Relaxed surfaces of TiCo2B4 (Immm)

Miller indices refer to the conventional cell with roughly a = 3.0 Å, b = 3.1 Å, c = 12.3 Å. A slab's termination, or an adsorbate's site, needn't be the most stable one. Unless it was free, the lattice is the bulk crystal's, which may come from another functional.

A (001) slab with C added as an adsorbate (B32CCo16Ti8), relaxed in RPBE with the first 28 atoms held:
57
Lattice="0 6.2204 0 -6.025 -3.1102 0 0 0 25.4967" pbc="T T F"
Co -4.519 0 6.16
Co -1.506 0 6.16
Co -4.519 3.11 6.16
Co -1.506 3.11 6.16
B -3.012 -1.555 6.523
B -3.012 1.555 6.523
B 0 1.555 6.523
B 0 4.665 6.523
B -4.519 -1.555 7.478
B -4.519 1.555 7.478
B -1.506 1.555 7.478
B -1.506 4.665 7.478
Ti -3.012 0 8.392
Ti 0 0 8.392
Ti -3.012 3.11 8.392
Ti 0 3.11 8.392
B -4.519 -1.555 9.3
B -4.519 1.555 9.3
B -1.506 1.555 9.3
B -1.506 4.665 9.3
B -3.012 -1.555 10.247
B -3.012 1.555 10.247
B 0 1.555 10.247
B 0 4.665 10.247
Co -4.519 0 10.697
Co -1.506 0 10.697
Co -4.519 3.11 10.697
Co -1.506 3.11 10.697
Co -3.009 1.555 12.3
Co -0.003 1.555 12.3
Co -2.998 4.665 12.297
Co -0.014 4.665 12.297
B -4.519 0 12.742
B -1.506 0.008 12.749
B -4.519 3.11 12.742
B -1.506 3.102 12.749
B -3.005 0.003 13.697
B -0.008 0.003 13.697
B -3.005 3.107 13.697
B -0.008 3.107 13.697
Ti -4.504 -1.555 14.56
Ti -4.533 1.555 14.56
Ti -1.506 4.665 14.645
Ti -1.506 1.555 14.653
B -6.012 0.008 15.494
B -3.025 -0.008 15.494
B -6.012 3.102 15.494
B -3.025 3.119 15.494
B -4.519 0 16.439
B -4.519 3.11 16.439
B -1.506 0.061 16.558
B -1.506 3.049 16.558
Co -3.018 -1.555 16.828
Co -6.019 1.555 16.828
Co -5.727 -1.555 16.864
Co -3.31 1.555 16.864
C -1.506 1.555 17.17
